Relaxed structures from a DFT study of cleavage through a sheet of Hf on Cu sites in the (111) plane of Cu (Fm-3m); 4.52 Hf per nm² or 1 per 4 primitive cells of the plane, neutral cell, cut between atomic planes 2.06 Å apart

They can include metastable forms, forms that only their symmetry keeps from distorting, and reference structures, such as a clean host or a free molecule. Many lattices were held, and may come from another functional. Learned potentials proposed many of the starting structures, and made any amorphous part.

A slab (27 Cu and 1 Hf atoms), relaxed in r2SCAN with the first 4 atoms held:
28
Lattice="5.0534 0 0 2.5267 4.3764 0 0 0 24.9" pbc="T T F"
Cu 1.263 0.728 12.439
Cu 3.79 0.728 12.439
Cu 2.527 2.916 12.439
Cu 5.053 2.916 12.439
Cu 1.263 0.728 6.296
Cu 3.79 0.728 6.297
Cu 2.526 2.917 6.297
Cu 5.054 2.917 6.297
Cu 2.527 1.458 8.34
Cu 5.053 1.458 8.34
Cu 3.79 3.646 8.34
Cu 6.317 3.646 8.338
Cu 1.263 2.189 10.387
Cu 3.79 2.187 10.386
Cu 2.525 4.374 10.387
Cu 5.055 4.374 10.387
Cu 2.526 1.457 14.494
Cu 5.055 1.457 14.494
Cu 3.79 3.647 14.494
Cu 6.317 3.646 14.516
Cu 3.79 2.187 16.52
Cu 0.021 0.011 16.575
Cu 2.506 0.011 16.575
Cu 1.263 2.163 16.575
Cu 3.79 0.737 18.577
Cu 2.534 2.912 18.577
Cu 5.046 2.912 18.577
Hf 1.263 0.728 19.098

A periodic cell of the crystal with a sheet of the guest (Cu27Hf), relaxed in r2SCAN with its height free:
{"group": "R-3m", "cell": {"a": 5.053, "c": 44.113}, "sites": [["Cu", "6c", 0, 0, 0.143], ["Cu", "6c", 0, 0, 0.2857], ["Cu", "6c", 0, 0, 0.4308], ["Cu", "9e", 0, 0.5, 0], ["Cu", "18h", 0.0013, 0.5007, 0.8567], ["Cu", "18h", 0.002, 0.501, 0.4295], ["Cu", "18h", 0.0055, 0.5027, 0.2832], ["Hf", "3a", 0, 0, 0]]}
